Relaxed surfaces of Sn5Te6 (C2/m)

Miller indices refer to the conventional cell with roughly a = 7.7 Å, b = 13.3 Å, c = 7.7 Å, beta = 109.5°. A slab's termination, or an adsorbate's site, needn't be the most stable one. Unless it was free, the lattice is the bulk crystal's, which may come from another functional.

A (110) slab with H added as an adsorbate (1 H, 10 Sn and 12 Te atoms), relaxed in r2SCAN with the first 11 atoms held:
23
Lattice="7.6114 0 0 -1.2708 7.5645 0 0 0 25.8294" pbc="T T F"
Te 1.867 2.887 5.991
Sn 7.056 1.254 6.519
Te 2.929 6.969 6.939
Sn 0.766 5.089 7.567
Te 5.571 3.454 7.902
Sn 3.101 1.772 8.457
Te 0.483 0.145 9.048
Sn 4.238 6.014 9.477
Te 1.832 4.16 10.125
Sn 6.787 2.456 10.524
Te 4.394 0.696 11.158
Te 5.702 4.901 12.204
Sn 3.313 3.175 12.815
Te 0.668 1.351 13.262
Sn 4.597 7.173 13.838
Te 1.946 5.435 14.339
Sn -0.613 3.763 14.873
Te 4.374 2.137 15.493
Sn 1.738 0.506 15.849
Te 5.772 6.101 16.462
Sn 3.318 4.582 16.777
Te 0.117 2.389 17.551
H 1.427 3.445 17.777

A (110) slab with H added as an adsorbate (1 H, 10 Sn and 12 Te atoms), relaxed in r2SCAN with the first 11 atoms held:
23
Lattice="7.6114 0 0 -1.2708 7.5645 0 0 0 25.8294" pbc="T T F"
Te 1.867 2.887 5.991
Sn 7.056 1.254 6.519
Te 2.929 6.969 6.939
Sn 0.766 5.089 7.567
Te 5.571 3.454 7.902
Sn 3.101 1.772 8.457
Te 0.483 0.145 9.048
Sn 4.238 6.014 9.477
Te 1.832 4.16 10.125
Sn 6.787 2.456 10.524
Te 4.394 0.696 11.158
Te 5.733 4.945 12.167
Sn 3.293 3.133 12.756
Te 0.666 1.441 13.24
Sn 4.622 7.151 13.831
Te 1.964 5.53 14.293
Sn 6.897 3.88 14.859
Te 4.5 2.161 15.537
Sn 1.641 0.45 15.84
Te 5.789 6.23 16.41
Sn 2.726 4.087 16.568
Te 0.497 2.716 17.45
H 3.33 5.056 17.848

A (110) slab (10 Sn and 12 Te atoms), relaxed in r2SCAN with the first 11 atoms held:
22
Lattice="7.6114 0 0 -1.2708 7.5645 0 0 0 25.8294" pbc="T T F"
Te 1.867 2.887 5.991
Sn 7.056 1.254 6.519
Te 2.929 6.969 6.939
Sn 0.766 5.089 7.567
Te 5.571 3.454 7.902
Sn 3.101 1.772 8.457
Te 0.483 0.145 9.048
Sn 4.238 6.014 9.477
Te 1.832 4.16 10.125
Sn 6.787 2.456 10.524
Te 4.394 0.696 11.158
Te 5.723 4.931 12.176
Sn 3.329 3.172 12.806
Te 0.675 1.471 13.209
Sn 4.615 7.179 13.857
Te 2.026 5.485 14.281
Sn -0.585 3.861 14.872
Te 4.554 2.185 15.425
Sn 1.747 0.545 15.772
Te 5.926 6.221 16.391
Sn 3.064 4.382 16.814
Te 0.635 2.753 17.338
